Relaxed surfaces of InAs (F-43m)

Miller indices refer to the conventional cell with roughly a = 6.1 Å. A slab's termination, or an adsorbate's site, needn't be the most stable one. Unless it was free, the lattice is the bulk crystal's, which may come from another functional.

A (110) slab with H2O added as an adsorbate (As8H2In8O), relaxed in r2SCAN+rVV10 with the first 8 atoms held:
19
Lattice="4.301 6.0825 0 -4.301 6.0825 0 0 0 20.7915" pbc="T T F"
As -2.15 7.627 5.635
As 2.15 7.627 5.635
In 0 0.283 6.426
In 0 6.366 6.426
In -2.15 8.966 7.917
In 2.15 8.966 7.917
As 0 4.412 8.151
As 0 10.495 8.151
As -2.149 7.472 10.125
As 2.152 7.449 10.152
In -0.007 5.917 10.372
In 0.01 11.999 10.373
In -2.15 3.321 11.875
In 2.152 3.178 12.045
As -0.005 4.583 12.664
As 0.007 10.666 12.664
H -2.923 6.895 13.557
H -1.393 6.895 13.562
O -2.158 7.49 13.654
